Relaxed structures: amorphous SiO2/HfO2 with an oxide layer of 50% Ca and 50% Gd

Each slab has the added oxide between SiO2 below and HfO2 above. Learned potentials melted, quenched and relaxed it. DFT then relaxed only its middle, for up to 12 steps.

A slab (Ca4Gd4Hf24O106Si24), relaxed in r2SCAN:
162
Lattice="10.5 0 0 0 10.5 0 0 0 29" pbc="T T F"
O 2.688 8.373 5.24
O 8.114 7.74 5.337
O 5.634 8.903 5.28
O 8.917 5.226 5.572
O 0.233 7.231 5.561
O 9.83 2.774 5.784
O 2.514 5.866 5.91
Si 4.132 8.754 5.942
O 7.098 3.295 5.988
Si 9.237 6.753 6
O 1.936 1.716 6.06
Si 1.753 7.309 6.087
Si 7.04 8.724 6.084
O 4.581 2.198 6.25
O 4.945 4.82 6.23
Si 8.638 3.799 6.285
O 7.721 10.191 6.303
O 3.812 10.216 6.55
Si 0.407 1.832 6.612
O 10.269 0.332 6.656
Si 5.612 3.394 6.654
Si 3.354 1.25 6.761
Si 3.883 5.871 6.805
O 4.424 7.41 6.83
Si 8.854 0.055 7.415
O 9.16 6.843 7.623
O 6.888 8.104 7.605
O 1.863 7.658 7.707
O 8.757 3.938 7.912
O 0.353 2.418 8.15
O 3.043 1.366 8.329
O 8.46 1.379 8.265
O 5.71 3.415 8.258
O 3.432 5.638 8.36
Si 8.254 7.881 8.477
O 9.001 9.326 8.46
Si 9.342 2.672 8.743
Si 2.546 6.866 8.985
Si 5.611 2.96 9.815
Si 2.965 1.37 9.935
O 3.515 7.837 9.926
O 1.589 6.133 10.036
O 7.975 7.789 10.069
O 6.623 1.725 10.175
O 4.184 2.374 10.342
O 9.089 2.733 10.339
O 3.094 10.356 10.446
O 1.644 1.949 10.683
O 5.975 4.25 10.683
O 8.654 0.067 10.773
Si 8.043 1.573 10.953
Si 8.605 8.925 11.11
O 10.182 8.526 11.23
Si 3.43 8.946 11.159
Gd 2.591 5.779 11.899
O 2.162 8.296 12.056
O 4.7 9.138 12.106
Si 1.39 2.288 12.272
Si 5.903 4.604 12.294
O 4.797 5.812 12.428
O 7.807 1.804 12.515
O 1.675 3.873 12.48
Si 0.571 8.076 12.53
O 7.844 8.92 12.511
Gd 9.757 4.569 12.732
O 10.385 2.103 12.807
O 7.388 5.136 12.759
O 0.57 6.456 12.801
Ca 5.699 0.971 13.114
O 2.321 1.187 13.081
O 5.567 3.308 13.201
Ca 6.05 7.663 13.224
Gd 9.206 0.233 13.55
O 10.479 8.852 13.798
Si 2.69 0.477 14.481
O 2.498 9.405 14.624
O 7.325 0.226 14.73
Ca 7.343 3.699 14.669
O 9.332 4.827 14.688
O 4.21 0.922 14.858
O 4.713 7.633 15.25
O 7.59 7.84 15.684
O 9.804 0.515 15.77
O 1.934 1.219 15.774
Ca 9.758 6.815 15.761
Hf 3.09 8.317 16.194
O 5.663 2.643 16.417
Hf 7.893 9.802 16.374
O 6.257 5.179 16.465
Si 0.497 1.156 16.636
Hf 6.005 7.203 16.74
Hf 4.056 1.509 16.812
O 1.46 7.311 16.878
O 0.403 2.706 17.075
O 3.424 10.027 17.179
Si 6.404 3.797 17.302
O 6.208 9.334 17.389
O 7.98 3.433 17.459
O 9.337 8.813 17.468
O 4.095 7.271 17.715
O 3.093 2.955 17.891
O 0.744 0.297 18.073
O 8.073 0.399 18.148
O 9.631 6.203 18.133
O 4.774 1.141 18.766
O 5.943 3.665 18.849
Hf 0.971 6.847 18.763
O 6.441 6.861 18.762
Hf 1.081 3.045 18.881
Hf 9.593 9.917 19.04
Hf 6.353 10.297 19.22
Gd 2.979 10.197 19.339
Hf 8.162 3.136 19.439
O 9.914 2.264 19.54
O 1.232 4.95 19.467
Hf 8.385 6.9 19.478
Hf 4.167 3.207 19.619
Hf 4.509 7.066 19.623
O 3.938 5.123 19.734
O 2.408 8.06 19.782
O 10.238 8.131 19.763
O 4.914 9.038 19.833
O 2.348 1.844 20.045
O 7.711 8.861 19.976
O 7.132 1.572 20.125
O 7.881 5.049 20.1
O 3.565 3.349 21.659
O 8.816 3.341 21.661
O 3.571 6.841 21.659
O 8.82 6.844 21.658
O 3.57 10.339 21.661
O 8.819 10.341 21.66
O 1.04 3.342 21.856
O 6.29 3.342 21.855
O 1.046 6.844 21.85
O 6.295 6.844 21.858
O 1.043 10.343 21.856
O 6.293 10.341 21.852
Hf 2.156 1.593 22.145
Hf 7.407 1.593 22.145
Hf 2.159 5.093 22.143
Hf 7.407 5.093 22.144
Hf 2.162 8.593 22.144
Hf 7.412 8.593 22.145
Hf 4.819 3.343 23.242
Hf 10.07 3.341 23.244
Hf 4.824 6.842 23.244
Hf 10.077 6.842 23.24
Hf 4.827 10.341 23.243
Hf 10.074 10.34 23.244
O 3.53 1.598 23.613
O 8.779 1.593 23.617
O 3.527 5.096 23.619
O 8.78 5.095 23.615
O 3.535 8.592 23.619
O 8.786 8.594 23.618
O 0.72 1.591 23.672
O 5.97 1.591 23.668
O 0.72 5.093 23.666
O 5.969 5.091 23.669
O 0.727 8.591 23.667
O 5.976 8.594 23.67

A slab (Ca4Gd4Hf24O106Si24), relaxed in r2SCAN:
162
Lattice="10.5 0 0 0 10.5 0 0 0 29" pbc="T T F"
O 8.064 9.692 5.207
O 6.904 7.275 5.449
O 8.141 2.042 5.649
O 1.685 6.778 5.719
O 9.667 7.594 5.723
O 1.143 9.414 5.713
O 4.306 6.373 5.845
Si 8.178 8.204 5.913
O 1.596 1.596 6.026
O 2.412 4.269 6.087
Si 8.206 0.493 6.202
Si 0.683 7.931 6.247
O 10.346 3.455 6.401
Si 2.838 5.842 6.372
Si 5.647 7.048 6.501
Si 0.858 0.258 6.594
O 9.749 0.4 6.717
Si 1.409 3.101 6.66
Si 8.802 3.103 6.725
O 8.108 4.556 6.9
O 5.395 8.51 7.23
O 6.993 0.261 7.297
O 7.948 8.412 7.533
O 6.148 6.028 7.649
O 0.767 7.976 7.877
O 2.857 6.079 7.966
Si 6.639 9.309 7.966
O 8.52 2.298 8.122
O 1.36 10.481 8.117
O 1.627 2.932 8.246
Si 7.375 5.182 8.218
Si 0.899 9.18 8.968
O 8.47 5.983 9.141
O 6.852 3.969 9.151
O 4.162 2.048 9.363
Si 2.654 2.672 9.504
Si 7.814 2.671 9.536
O 6.895 9.251 9.542
Si 2.929 5.769 9.578
O 9.753 9.43 9.627
O 6.705 1.502 9.734
O 2.906 4.197 9.995
O 4.324 6.422 10.149
O 1.713 9.389 10.322
O 1.664 6.435 10.352
Si 8.316 9.146 10.376
O 2.03 1.573 10.534
Si 5.332 1.823 10.483
O 8.681 2.836 10.833
Si 8.58 6.108 10.761
O 8.485 7.706 11.127
Si 1.747 0.196 11.33
O 5.129 0.437 11.348
O 5.487 3.164 11.431
O 7.304 5.382 11.404
O 9.955 5.711 11.488
Si 4.719 6.906 11.652
O 5.713 8.19 11.677
O 7.704 9.973 11.729
Si 0.975 6.196 11.848
Si 6.031 9.767 12.092
Si 6.298 4.391 12.226
O 0.536 0.639 12.336
O 3.385 7.378 12.366
O 2.715 9.919 12.419
O 5.127 5.567 12.559
O 0.871 7.765 12.557
Ca 8.397 2.089 12.921
O 1.686 5.237 12.862
Si 2.345 8.397 13.008
O 2.49 2.215 13.53
O 6.938 3.787 13.53
Ca 8.979 8.595 13.628
O 5.733 9.944 13.646
Si 1.069 1.503 13.717
Ca 3.301 4.317 13.992
O 10.22 2.196 14.232
O 8.338 0.168 14.409
Ca 3.653 0.341 14.415
O 2.64 8.529 14.55
O 1.272 0.387 14.925
O 7.723 7.943 15.407
Hf 9.791 0.527 15.617
O 10.118 8.873 15.616
Gd 6.484 10.003 15.834
Gd 6.105 6.437 15.892
O 4.376 4.962 15.979
O 4.847 0.99 16.118
O 5.081 8.27 16.27
Gd 1.667 8.62 16.456
O 9.096 2.013 16.727
Hf 8.937 8.013 17.121
O 7.932 6.199 17.37
O 8.388 10.033 17.403
O 0.127 6.907 17.614
O 2.782 7.093 17.678
O 3.158 2.888 17.774
O 3.141 9.9 17.774
O 0.529 10.299 17.766
O 5.715 3.006 17.909
Hf 4.337 4.543 17.928
Gd 9.758 4.809 17.949
Hf 4.4 1.238 18.061
O 5.445 6.391 18.072
O 5.741 10.015 18.097
O 0.408 2.929 18.181
Hf 4.407 8.276 18.27
Hf 9.768 1.223 18.419
O 8.116 8.113 19.092
O 8.116 4.544 19.344
O 2.871 4.901 19.294
Hf 1.906 3.05 19.447
Hf 6.99 6.349 19.386
Hf 1.658 6.724 19.401
O 8.112 1.277 19.518
Hf 6.845 2.966 19.545
Hf 7.132 9.89 19.457
Hf 1.829 10.014 19.497
O 2.939 1.24 19.596
O 0.42 4.993 19.841
O 3.03 8.329 19.823
O 5.61 1.298 19.913
O 5.64 4.694 19.923
O 5.762 8.226 19.92
O 0.501 8.357 19.918
O 0.477 1.201 20.024
O 1.608 3.036 21.56
O 6.864 3.032 21.569
O 1.613 6.531 21.56
O 6.863 6.526 21.565
O 1.608 10.029 21.56
O 6.858 10.035 21.567
O 4.334 3.032 21.754
O 9.584 3.036 21.765
O 4.336 6.532 21.762
O 9.585 6.535 21.757
O 4.332 10.034 21.762
O 9.578 10.032 21.752
Hf 0.194 1.282 22.04
Hf 0.199 4.786 22.046
Hf 5.45 4.781 22.048
Hf 0.198 8.285 22.042
Hf 5.446 8.283 22.048
Hf 5.449 1.284 22.051
Hf 2.86 3.031 23.144
Hf 2.86 6.531 23.148
Hf 8.114 6.532 23.15
Hf 2.857 10.031 23.147
Hf 8.112 10.031 23.149
Hf 8.112 3.033 23.155
O 1.561 1.282 23.513
O 6.814 1.286 23.528
O 1.563 4.787 23.523
O 6.815 4.782 23.526
O 1.565 8.284 23.517
O 6.817 8.281 23.519
O 4.003 1.286 23.573
O 9.256 1.278 23.568
O 4.005 4.777 23.567
O 9.258 4.787 23.573
O 4.006 8.281 23.573
O 9.259 8.284 23.57

A slab (Ca4Gd4Hf24O106Si24), relaxed in r2SCAN:
162
Lattice="10.5 0 0 0 10.5 0 0 0 29" pbc="T T F"
O 3.106 8.949 5.307
O 0.48 10.253 5.336
O 5.95 8.423 5.458
O 4.925 0.256 5.787
O 8.492 9.428 5.894
O 8.967 1.576 6.036
Si 4.584 9.181 5.984
Si 1.683 9.349 6.03
O 7.892 6.78 6.133
Si 9.61 0.079 6.214
Si 7.364 8.308 6.302
O 0.907 7.991 6.423
O 6.48 2.259 6.55
O 8.209 4.13 6.726
O 10.202 5.732 6.845
Si 5.309 1.259 6.991
Si 8.014 2.541 6.958
Si 8.597 5.654 7.077
O 2.145 10.183 7.342
O 3.987 2.076 7.36
Si 0.682 6.831 7.501
O 4.511 8.769 7.579
O 10.131 0.107 7.772
O 2.105 6.207 7.873
O 7.072 8.589 7.885
Si 1.116 0.447 8.335
O 5.833 0.377 8.254
O 1.533 2.036 8.32
O 8.243 2.182 8.53
Si 5.747 9.278 8.524
Si 3.064 2.583 8.558
O 3.358 4.165 8.626
O 8.265 6.064 8.627
O 0.012 7.313 8.906
Si 2.675 5.5 9.193
O 5.877 2.548 9.675
Si 9.221 6.771 9.712
O 3.808 6.528 9.799
Si 7.482 2.621 9.89
O 1.231 10.438 9.885
O 5.278 8.795 9.979
O 3.389 2.01 10.082
O 1.71 4.989 10.353
O 8.407 7.953 10.465
O 7.76 4.083 10.552
Si 4.202 7.794 10.772
Si 4.879 2.062 10.855
O 9.616 5.816 10.932
O 7.845 1.529 10.98
O 2.774 8.616 11.044
Si 1.484 9.552 11.249
O 10.147 3.273 11.312
Gd 1.707 3.176 11.44
Si 9.077 4.407 11.543
O 5.11 0.78 11.727
O 0.081 8.781 11.658
O 4.796 3.422 11.799
Si 8.978 8.563 11.852
O 4.957 7.322 12.097
O 7.971 9.789 12.163
Si 8.336 0.863 12.327
Ca 6.467 5.706 12.347
O 9.929 0.874 12.354
O 1.762 0.047 12.552
O 8.491 4.633 13.012
O 8.642 7.622 13.153
O 2.82 4.002 13.289
Si 4.372 3.533 13.372
Si 0.591 0.777 13.464
O 7.652 1.361 13.69
O 1.034 2.329 13.654
Gd 5.541 0.144 13.812
O 5.272 4.674 14.054
O 4.646 2.188 14.2
Si 7.856 7.825 14.572
O 6.936 6.476 14.679
O 10.498 0.215 14.844
O 0.781 5.737 14.813
O 6.894 9.088 14.828
Hf 1.548 3.777 14.924
Ca 8.905 5.193 15.209
O 3.979 10.101 15.267
O 3.171 5.541 15.616
Hf 5.16 5.965 15.65
Gd 8.64 1.613 15.729
O 8.831 7.871 15.848
O 10.291 3.517 15.95
Si 1.788 6.369 15.927
O 2.032 7.952 16.028
O 6.519 0.732 16.16
O 2.583 2.709 16.179
O 7.462 3.391 16.322
Gd 5.211 2.486 16.379
O 5.069 7.712 16.526
Ca 0.059 9.187 16.498
Hf 3.63 9.149 16.829
Hf 7.005 9.301 16.969
O 5.553 4.966 17.249
O 1.228 5.71 17.329
O 8.664 10.431 17.411
O 8.876 5.358 17.709
O 1.9 10.134 17.671
O 4.016 1.335 17.835
O 0.037 1.748 17.798
Hf 2.09 1.813 17.854
Hf 10.358 3.879 18.029
O 5.338 9.606 18.074
Hf 7.176 4.095 18.246
O 7.594 7.938 18.426
O 6.068 2.518 18.663
O 1.727 3.554 18.704
O 2.948 7.738 18.742
O 8.755 2.967 18.962
Ca 5.274 6.935 19.145
O 0.26 7.777 19.097
Hf 9.014 0.972 19.193
Hf 5.282 0.776 19.316
Hf 1.91 5.979 19.253
Hf 8.919 6.725 19.252
Hf 1.736 9.196 19.447
O 7.194 5.481 19.741
O 7.196 0.19 19.757
O 0.007 5.235 19.761
O 3.63 5.354 19.817
O 0.104 10.432 19.817
O 3.467 10.35 19.872
O 1.839 1.334 21.419
O 5.341 1.334 21.423
O 8.841 1.335 21.422
O 1.842 6.586 21.428
O 5.341 6.582 21.425
O 8.844 6.586 21.425
O 1.844 4.058 21.617
O 5.343 4.055 21.619
O 8.844 4.059 21.622
O 1.844 9.307 21.62
O 5.344 9.305 21.617
O 8.842 9.307 21.619
Hf 0.093 5.173 21.91
Hf 3.594 5.172 21.908
Hf 7.094 5.17 21.907
Hf 0.092 10.421 21.904
Hf 3.595 10.419 21.902
Hf 7.094 10.421 21.906
Hf 1.843 2.583 23.005
Hf 5.342 2.583 23.008
Hf 8.843 2.583 23.008
Hf 1.842 7.836 23.013
Hf 5.343 7.834 23.009
Hf 8.842 7.835 23.01
O 0.093 1.288 23.375
O 3.593 1.288 23.373
O 7.094 1.287 23.38
O 0.096 3.729 23.432
O 3.593 3.729 23.433
O 7.092 3.729 23.434
O 0.092 6.54 23.384
O 3.594 6.538 23.381
O 7.093 6.539 23.378
O 0.092 8.982 23.432
O 3.594 8.98 23.433
O 7.091 8.98 23.433

A slab (Ca4Gd4Hf24O106Si24), relaxed in r2SCAN:
162
Lattice="10.5 0 0 0 10.5 0 0 0 29" pbc="T T F"
O 5.563 3.87 5.28
O 8.309 4.967 5.294
O 2.836 3.386 5.514
O 0.028 6.51 5.554
O 0.514 9.245 5.67
O 0.252 3.848 5.778
O 1.137 1.319 5.972
Si 7.028 4.199 5.982
Si 9.777 5.136 6.016
O 6.629 0.207 6.175
O 9.182 0.542 6.193
O 7.637 2.713 6.19
Si 4.324 3.213 6.156
O 4.456 1.588 6.285
Si 1.472 2.885 6.251
O 4.326 9.26 6.334
Si 0.607 7.782 6.384
Si 0.201 0.11 6.505
Si 5.103 0.162 6.726
Si 7.81 1.194 6.69
O 2.194 7.564 6.702
O 6.644 5.121 7.277
Si 3.623 8.075 7.273
O 4.559 6.758 7.486
O 4.365 4.037 7.579
O 9.522 5.233 7.603
O 10.154 7.907 7.707
O 1.792 2.909 7.842
Si 5.218 5.362 8.045
O 0.399 10.289 8.126
O 5.194 0.178 8.334
O 7.838 1.337 8.292
O 3.38 8.829 8.698
Si 10.381 8.952 8.939
Si 9.666 4.843 9.17
Si 1.662 3.348 9.373
O 8.97 3.399 9.445
Si 4.204 10.04 9.442
O 0.737 4.654 9.461
Si 7.929 2.183 9.63
O 5.509 5.317 9.634
O 8.912 9.266 9.62
O 6.478 2.837 9.923
O 3.228 0.704 9.96
O 3.065 3.778 10.05
O 0.853 8.649 10.175
O 1.097 2.086 10.269
O 9.161 5.912 10.297
Si 6.082 4.203 10.688
O 5.043 9.546 10.707
O 8.322 1.113 10.794
Si 8.526 10.022 11
Si 2.244 1.274 11.099
O 7.294 4.742 11.565
Si 3.355 3.814 11.663
Si 0.77 9.176 11.717
O 4.988 3.869 11.829
Si 8.739 5.427 11.838
O 7.321 9.4 11.895
O 1.754 10.472 11.942
O 9.77 9.744 12.04
O 2.888 2.316 12.159
Si 5.703 9.197 12.165
O 2.893 5.112 12.416
O 5.177 7.724 12.544
O 9.818 4.482 12.553
O 1.321 8.078 12.694
O 8.435 6.666 12.884
O 5.22 10.117 13.422
Ca 4.889 5.777 13.499
Ca 1.139 5.964 13.496
Gd 3.243 8.828 13.621
Ca 8.37 9.521 14.205
Si 8.115 6.246 14.497
O 6.939 5.144 14.552
Gd 9.976 3.431 14.682
O 1.476 4.2 14.701
O 3.25 6.967 14.741
O 9.081 1.256 14.752
O 9.598 5.755 15.086
O 2.721 10.23 15.099
O 10.162 8.817 15.21
O 7.889 7.585 15.367
O 6.675 1.415 15.784
Gd 4.649 0.476 15.956
O 3.963 2.61 15.98
Si 8.241 1.49 16.141
O 0.795 2.193 16.097
Gd 0.822 10.478 16.131
Ca 6.008 3.728 16.215
Hf 2.235 3.498 16.377
Hf 9.803 7.407 16.56
O 8.527 3.032 16.721
Hf 3.332 7.014 16.758
O 4.565 8.65 17.028
O 1.917 5.501 17.068
O 4.798 5.697 17.117
O 1.315 8.204 17.075
O 8.818 0.374 17.169
O 9.007 5.589 17.799
O 1.859 0.153 18.115
O 5.302 0.402 18.112
O 8.893 8.267 18.071
O 1.803 3.365 18.383
O 5.578 3.497 18.408
Hf 8.867 3.525 18.8
O 3.031 7.103 18.83
Hf 5.311 8.963 18.867
Hf 1.669 8.67 19.028
Hf 1.716 5.384 19.127
Hf 5.343 5.39 19.062
O 6.427 7.194 19.069
Hf 8.802 0.267 19.185
O 10.107 1.929 19.164
O 7.587 1.988 19.296
Hf 8.63 6.699 19.337
O 0.377 7.051 19.338
Hf 1.7 1.633 19.396
Hf 5.455 1.819 19.454
O 7.359 4.792 19.714
O 7.056 9.805 19.741
O 3.567 1.974 19.84
O 10.4 4.521 19.783
O 3.574 4.784 19.807
O 3.571 9.409 19.777
O 0.046 9.805 19.778
O 1.815 0.628 21.352
O 5.32 0.626 21.352
O 8.819 0.63 21.353
O 1.824 5.878 21.366
O 5.323 5.878 21.366
O 8.826 5.883 21.372
O 1.824 8.599 21.549
O 1.819 3.352 21.557
O 5.322 3.351 21.554
O 8.822 3.355 21.561
O 5.322 8.597 21.55
O 8.823 8.601 21.558
Hf 3.572 4.467 21.846
Hf 0.074 9.717 21.834
Hf 3.573 9.715 21.832
Hf 7.071 9.714 21.836
Hf 0.072 4.469 21.853
Hf 7.071 4.469 21.851
Hf 1.818 1.877 22.94
Hf 5.32 1.877 22.939
Hf 8.819 1.877 22.942
Hf 1.825 7.132 22.948
Hf 5.323 7.13 22.948
Hf 8.825 7.134 22.954
O 0.067 0.582 23.309
O 3.57 0.584 23.304
O 7.069 0.582 23.309
O 0.08 5.836 23.329
O 3.575 5.835 23.321
O 7.073 5.835 23.326
O 0.07 3.023 23.375
O 3.57 3.024 23.37
O 7.069 3.024 23.373
O 0.077 8.28 23.368
O 3.573 8.28 23.368
O 7.071 8.278 23.37

A slab (Ca4Gd4Hf24O106Si24), relaxed in r2SCAN:
162
Lattice="10.5 0 0 0 10.5 0 0 0 29" pbc="T T F"
O 8.124 0.929 5.295
O 7.974 6.078 5.439
O 9.106 3.44 5.496
O 7.489 8.835 5.513
O 5.513 0.102 5.609
O 0.269 1.223 5.567
Si 9.298 1.867 5.934
Si 7.098 10.354 5.957
O 2.879 0.58 6.108
O 4.642 2.486 6.2
Si 8.251 4.642 6.218
O 5.643 7.14 6.233
Si 7.268 7.373 6.193
O 6.774 4.021 6.418
O 1.047 9.253 6.372
Si 1.318 0.357 6.488
Si 4.408 0.924 6.492
O 4.247 4.987 6.455
O 2.831 7.26 6.551
Si 5.257 3.793 6.887
Si 4.265 6.544 6.875
Si 1.547 7.996 7.278
O 7.22 0.104 7.569
O 9.171 1.807 7.554
O 9.016 5.047 7.607
O 0.276 7.023 7.561
O 8.074 7.434 7.626
O 1.049 0.831 8.025
O 4.71 0.629 8.082
Si 9.333 6.546 8.181
O 5.75 8.758 8.386
O 5.366 3.629 8.499
O 4.401 6.579 8.497
Si 6.03 10.327 8.623
Si 10.263 1.562 8.706
O 2.059 8.61 8.686
O 2.837 3.448 9.059
O 0.243 2.927 9.418
Si 5.185 7.646 9.402
Si 4.357 3.497 9.75
O 9.105 6.631 9.777
O 9.866 0.504 9.893
O 6.385 0.19 10.14
Si 1.587 3.447 10.152
Si 2.47 8.646 10.218
O 6.382 7.059 10.313
O 4.102 8.404 10.405
O 4.716 2.155 10.536
O 1.139 4.892 10.752
Si 7.821 6.31 10.79
O 1.77 9.986 10.798
O 4.353 4.707 10.855
O 1.792 7.379 10.879
O 7.704 4.8 11.13
Si 0.193 10.333 11.129
Si 5.696 1.138 11.309
O 1.971 2.559 11.465
O 9.973 8.991 11.626
Si 1.452 6.11 11.762
O 4.755 0.078 12.125
O 8.118 7.265 12.116
O 0.212 0.909 12.347
O 6.775 1.841 12.251
Si 4.215 4.961 12.471
Ca 5.679 8.238 12.465
Ca 8.643 3.47 12.668
O 2.74 5.772 12.69
O 0.179 6.577 12.675
Si 9.552 7.826 12.672
Si 1.548 1.754 12.821
O 5.22 6.023 13.153
O 4.052 3.564 13.271
O 2.526 0.599 13.361
O 6.886 9.72 13.614
Si 3.991 10.43 13.595
O 3.9 8.85 13.86
O 1.147 2.602 14.108
O 8.84 1.835 14.154
O 9.474 8.282 14.2
Hf 7.025 1.142 14.258
O 8.896 5.153 14.303
O 4.761 0.946 14.626
O 6.416 3.015 15.016
Gd 3.355 6.684 15.029
Ca 10.168 0.252 15.093
Hf 4.437 3.042 15.145
O 1.522 5.115 15.135
Gd 6.817 5.357 15.348
Hf 10.282 6.123 15.328
Gd 7.462 8.731 15.447
O 1.309 7.698 15.604
O 4.597 4.917 15.712
O 5.62 7.473 15.803
O 7.748 0.33 15.982
Hf 1.181 3.256 16.025
O 8.623 6.938 16.338
O 0.145 1.703 16.693
O 3.042 3.025 16.663
Ca 8.495 2.495 16.945
O 10.26 4.518 16.903
O 7.292 4.389 17.147
O 3.236 6.798 17.43
O 3.473 9.364 17.366
O 10.411 9.386 17.378
Hf 1.72 8.214 17.505
Hf 5.051 7.917 17.728
O 7.061 8.782 17.711
Hf 9.033 7.824 18.127
O 0.383 6.85 18.229
O 5.318 0.941 18.55
Gd 3.632 4.72 18.532
O 5.541 6.239 18.581
O 8.636 1.043 18.697
Hf 0.034 0.244 18.921
O 1.821 1.133 18.881
Hf 3.522 0.115 18.979
Hf 6.977 4.886 18.996
Hf 10.322 4.986 18.951
Hf 6.981 10.439 18.969
O 8.557 6.266 19.158
O 1.608 4.158 19.293
O 5.347 3.75 19.442
O 8.777 3.752 19.404
O 1.719 9.123 19.387
O 5.147 9.059 19.445
O 8.818 9.205 19.523
O 3.486 5.069 21.059
O 6.984 5.07 21.062
O 10.489 5.061 21.061
O 3.485 10.318 21.054
O 6.985 10.318 21.056
O 10.485 10.311 21.058
O 6.989 2.544 21.25
O 10.486 7.785 21.243
O 3.486 2.543 21.255
O 10.487 2.535 21.252
O 3.486 7.791 21.257
O 6.985 7.792 21.255
Hf 1.736 3.656 21.544
Hf 5.237 3.66 21.54
Hf 8.739 3.658 21.543
Hf 1.734 8.905 21.536
Hf 5.235 8.908 21.542
Hf 8.736 8.907 21.537
Hf 3.485 1.07 22.64
Hf 6.986 1.074 22.639
Hf 10.485 1.067 22.643
Hf 3.485 6.32 22.645
Hf 6.985 6.323 22.646
Hf 10.486 6.322 22.641
O 1.738 5.027 23.016
O 5.234 5.029 23.014
O 8.736 5.029 23.015
O 1.734 10.275 23.008
O 5.233 10.28 23.011
O 8.735 10.277 23.01
O 1.734 2.217 23.072
O 5.238 2.22 23.064
O 8.736 2.219 23.069
O 1.73 7.47 23.067
O 5.236 7.471 23.073
O 8.739 7.472 23.066

A slab (Ca4Gd4Hf24O106Si24), relaxed in r2SCAN:
162
Lattice="10.5 0 0 0 10.5 0 0 0 29" pbc="T T F"
O 4.651 5.591 5.441
O 7.371 4.934 5.469
O 1.428 1.684 5.716
O 9.384 2.866 5.711
O 2.756 3.813 5.677
O 6.246 7.569 5.656
O 9.777 0.232 5.981
Si 6.162 5.963 5.958
O 4.251 1.66 6.143
Si 10.389 1.69 6.285
O 6.855 2.518 6.321
Si 8.045 3.649 6.297
Si 3.29 5.213 6.26
O 2.093 6.323 6.272
O 6.211 10.37 6.282
Si 2.782 2.344 6.365
O 8.3 8.687 6.429
O 0.492 8.458 6.619
Si 6.706 8.83 6.602
Si 5.757 1.38 6.756
Si 9.676 9.382 6.864
Si 1.117 7.121 7.311
O 6.214 5.723 7.564
O 8.59 4.231 7.737
O 3.717 4.89 7.79
O 10.267 6.33 7.796
O 10.495 1.789 7.916
O 2.528 2.356 7.984
O 6.161 8.542 8.099
O 5.701 1.542 8.369
O 9.468 9.701 8.435
O 0.676 4.146 8.601
Si 9.78 4.975 8.563
Si 5.046 5.304 8.595
O 2.06 7.514 8.582
Si 1.121 2.605 8.758
O 5.694 4.053 9.404
Si 5.379 8.18 9.468
O 4.941 6.574 9.598
O 3.973 8.988 9.622
Si 5.469 2.452 9.719
O 1.365 9.793 9.662
Si 2.415 8.54 9.775
Si 10.229 9.55 9.838
O 9.264 5.194 10.071
O 1.115 2.131 10.268
O 3.98 2.489 10.398
O 10.145 7.998 10.355
O 6.377 8.334 10.712
O 6.457 1.985 10.93
O 9.591 10.465 11.008
O 2.133 7.731 11.16
Si 9.538 5.045 11.675
Si 0.574 7.661 11.664
Si 0.892 2.475 11.822
Si 3.848 3.059 11.94
Ca 6.092 5.872 11.859
O 10.246 3.601 11.997
O 0.191 6.16 12.148
O 4.462 4.477 12.291
Si 6.463 8.756 12.324
O 2.269 3.151 12.371
O 6.094 10.319 12.395
Si 6.154 1.417 12.465
O 8.187 5.207 12.486
Si 10.126 10.365 12.579
O 0.655 1.134 12.652
O 0.377 8.9 12.694
O 4.604 1.914 12.834
O 7.95 8.411 12.801
O 5.417 7.781 13.075
O 6.96 2.031 13.695
O 9.075 0.049 13.751
Ca 2.17 4.914 14.098
O 2.865 6.899 14.521
Ca 8.551 5.255 14.815
Hf 8.431 8.67 14.782
Gd 5.098 2.674 15.219
O 7.289 7.11 15.191
O 3.151 1.641 15.25
Gd 8.691 1.712 15.304
O 0.428 5.918 15.329
Gd 4.903 7.444 15.308
O 10.326 8.589 15.455
O 9.745 3.532 15.577
O 3.868 4.434 15.591
O 0.423 1.161 15.722
Hf 1.508 7.537 15.829
O 7.321 9.902 15.798
O 7.078 3.718 15.875
O 3.25 8.869 16.036
Si 1.87 1.653 16.17
O 1.888 3.093 17.08
Gd 0.101 4.618 17.175
Ca 10.466 10.012 17.346
O 2.082 5.946 17.379
O 5.414 8.471 17.442
O 2.119 0.665 17.523
O 8.549 0.897 17.479
O 5.144 3.16 17.517
O 8.546 5.588 17.531
O 5.225 5.813 17.477
O 5.239 0.497 17.6
Hf 3.55 4.466 17.615
Hf 6.822 4.493 17.669
O 1.447 8.424 17.828
Hf 3.636 9.665 17.787
O 8.808 8.564 17.874
Hf 7.077 9.729 17.864
O 10.459 3.042 18.925
O 7.189 3.036 18.998
Hf 8.589 6.987 19.042
Hf 5.203 1.834 19.088
Hf 1.726 1.917 19.137
Hf 1.925 7.025 19.121
Hf 5.296 7.142 19.092
Hf 8.842 1.86 19.171
O 3.383 3.062 19.212
O 3.594 8.276 19.263
O 0.021 6.195 19.427
O 6.935 8.266 19.404
O 3.541 5.728 19.52
O 6.921 5.743 19.538
O 3.529 0.536 19.594
O 6.995 0.521 19.566
O 0.042 0.556 19.569
O 1.759 1.694 21.212
O 5.253 1.693 21.206
O 8.762 1.696 21.204
O 1.759 6.943 21.208
O 5.256 6.944 21.208
O 8.76 6.947 21.206
O 1.757 4.421 21.402
O 5.254 4.422 21.397
O 8.756 4.424 21.399
O 1.759 9.67 21.4
O 5.255 9.672 21.404
O 8.759 9.676 21.4
Hf 0.01 0.292 21.693
Hf 3.507 0.29 21.697
Hf 7.007 0.289 21.691
Hf 0.006 5.541 21.691
Hf 3.506 5.542 21.693
Hf 7.006 5.541 21.691
Hf 1.756 2.957 22.794
Hf 5.255 2.956 22.787
Hf 8.757 2.955 22.786
Hf 1.757 8.206 22.791
Hf 5.257 8.205 22.792
Hf 8.758 8.208 22.788
O 0.007 1.666 23.163
O 3.508 1.667 23.166
O 7.008 1.666 23.157
O 0.004 4.107 23.217
O 3.507 4.108 23.219
O 7.004 4.106 23.213
O 0.007 6.918 23.16
O 3.506 6.916 23.163
O 7.008 6.917 23.16
O 0.007 9.359 23.218
O 3.506 9.357 23.224
O 7.007 9.357 23.217
